Relaxed structures: Pna21 ZnGeN2(100) on Pmc21 AlInN2(010) [wurtzite (10-10)]

1 cell of ZnGeN2(100) on 2 of AlInN2(010), with [001] along [001]; the film is strained by +3.6% and +2.4% in the plane and −1.6% along its normal. The learned potential PET-MAD placed the film on the substrate, for up to three pairs of terminations. DFT then relaxed up to 6 Å on each side of the interface, with the rest of the substrate held and the rest of the film rigid, and the same atoms of each slab alone.

The interface (16 Al, 14 Ge, 16 In, 60 N and 14 Zn atoms), relaxed in r2SCAN+rVV10:
120
Lattice="0 5.3682 0 -6.5761 0 0 0 0 53.76" pbc="T T F"
N -3.288 3.134 6.996
N 0 3.134 6.996
In -3.29 5.17 7.154
In -0.002 5.17 7.154
Al -4.932 2.661 7.779
Al -1.644 2.661 7.779
N -4.934 0.783 8.018
N -1.646 0.783 8.018
N -4.933 3.475 9.543
N -1.645 3.475 9.543
Al -4.932 5.346 9.759
Al -1.644 5.346 9.759
N -3.289 0.509 10.574
N -0.001 0.509 10.574
In -3.289 2.694 10.638
In -0.001 2.694 10.638
N -3.288 3.183 12.748
N 0 3.183 12.748
In -3.288 5.364 12.669
In 0 5.364 12.669
Al -4.932 2.673 13.612
Al -1.644 2.673 13.612
N -4.932 0.796 13.764
N -1.644 0.796 13.764
N -4.932 3.481 15.308
N -1.644 3.481 15.308
Al -4.932 5.357 15.46
Al -1.644 5.357 15.46
N -3.288 0.499 16.324
N 0 0.499 16.324
In -3.288 2.68 16.404
In 0 2.68 16.404
In -3.288 5.364 18.431
In 0 5.364 18.431
N -3.288 3.183 18.511
N 0 3.183 18.511
Al -4.932 2.673 19.374
Al -1.644 2.673 19.374
N -4.932 0.796 19.526
N -1.644 0.796 19.526
N -4.932 3.481 21.07
N -1.644 3.481 21.07
Al -4.932 5.357 21.223
Al -1.644 5.357 21.223
N -3.288 0.499 22.086
N 0 0.499 22.086
In -3.288 2.68 22.166
In 0 2.68 22.166
In -3.286 0.005 24.207
In -6.575 5.36 24.189
N -6.571 3.186 24.253
N -3.289 3.187 24.263
Al -4.935 2.675 25.122
Al -1.636 2.678 25.112
N -4.948 0.798 25.295
N -1.624 0.802 25.296
N -4.939 3.486 26.813
N -1.63 3.494 26.787
Al -4.898 5.359 27
Al -1.672 5.359 27
N -3.289 0.505 27.816
In -3.277 2.654 27.869
In -0.005 2.706 27.887
N -6.559 0.498 27.961
Ge -0.039 0.043 29.813
Zn -3.293 5.355 29.769
N -3.216 3.318 29.875
N -0.127 3.501 29.913
N -1.549 0.822 30.578
N -5.066 0.618 30.702
Zn -4.935 2.709 30.73
Ge -1.686 2.714 30.693
Ge -4.944 0.042 32.493
Zn -1.664 0.034 32.478
N -1.733 3.306 32.455
N -4.84 3.519 32.603
N -3.412 0.833 33.232
Ge -3.3 2.729 33.325
N -6.479 0.628 33.408
Zn -6.568 2.717 33.374
Zn -3.29 0.046 35.148
N -3.189 3.314 35.086
Ge -0.014 0.048 35.182
N -0.116 3.516 35.251
N -1.546 0.831 35.923
Zn -4.948 2.732 36.027
Ge -1.647 2.73 35.994
N -5.044 0.629 36.089
Zn -1.659 0.048 37.825
N -1.757 3.313 37.764
Ge -4.935 0.047 37.859
N -4.834 3.515 37.928
N -3.403 0.832 38.601
Ge -3.302 2.73 38.67
Zn -0.001 2.729 38.705
N -6.478 0.63 38.765
N -3.189 3.314 40.439
Zn -3.29 0.046 40.501
Ge -0.014 0.048 40.535
N -0.116 3.516 40.604
N -1.546 0.831 41.276
Ge -1.647 2.73 41.348
N -5.044 0.629 41.442
Zn -4.948 2.732 41.38
N -1.756 3.316 43.127
Ge -4.944 0.071 43.222
Zn -1.659 0.054 43.192
N -4.845 3.527 43.286
N -3.399 0.84 43.934
Zn -6.558 2.698 43.989
Ge -3.32 2.718 43.979
N -6.497 0.613 44.109
N -3.189 3.336 45.807
Ge -6.499 0.099 45.965
Zn -3.334 0.056 45.978
N -0.065 3.546 46.044
Ge -1.589 2.611 46.333
N -1.547 0.857 46.521
Zn -4.952 2.53 46.52
N -5.008 0.655 46.773

The strained slab of Pna21 ZnGeN2(100) alone (14 Ge, 28 N and 14 Zn atoms), relaxed in r2SCAN+rVV10:
56
Lattice="0 5.3682 0 -6.5761 0 0 0 0 30.24" pbc="T T F"
N -3.232 3.343 6.616
N -0.109 3.539 6.881
Zn -3.292 5.224 6.877
Ge -0.071 5.296 7.038
N -1.593 0.861 7.364
Zn -4.905 2.738 7.401
Ge -1.736 2.781 7.419
N -5.052 0.657 7.586
N -1.739 3.296 9.279
Ge -4.921 0.031 9.403
Zn -1.679 0.011 9.393
N -4.837 3.526 9.458
N -3.395 0.843 10.097
Zn 0.001 2.739 10.186
Ge -3.292 2.751 10.16
N -6.48 0.633 10.259
N -3.187 3.315 11.941
Zn -3.288 0.046 12.003
Ge -0.012 0.048 12.037
N -0.114 3.516 12.106
N -1.544 0.831 12.777
Ge -1.645 2.731 12.849
N -5.042 0.629 12.943
Zn -4.946 2.733 12.882
N -1.755 3.313 14.618
Ge -4.933 0.047 14.713
Zn -1.657 0.048 14.68
N -4.832 3.515 14.783
N -3.401 0.832 15.456
Ge -3.3 2.73 15.524
N -6.475 0.63 15.619
Zn -6.575 2.729 15.56
N -3.187 3.315 17.294
Zn -3.288 0.046 17.356
Ge -0.012 0.048 17.39
N -0.114 3.516 17.459
N -1.544 0.831 18.13
Zn -4.946 2.733 18.235
Ge -1.645 2.731 18.202
N -5.042 0.629 18.296
Zn -1.657 0.055 20.047
N -1.754 3.316 19.982
Ge -4.941 0.071 20.077
N -4.843 3.528 20.141
N -3.397 0.841 20.789
Zn -6.556 2.698 20.844
Ge -3.318 2.719 20.834
N -6.495 0.613 20.963
N -3.187 3.336 22.662
Ge -6.497 0.099 22.819
Zn -3.332 0.056 22.833
N -0.063 3.547 22.898
Ge -1.587 2.611 23.187
N -1.545 0.858 23.376
Zn -4.95 2.531 23.374
N -5.006 0.656 23.627
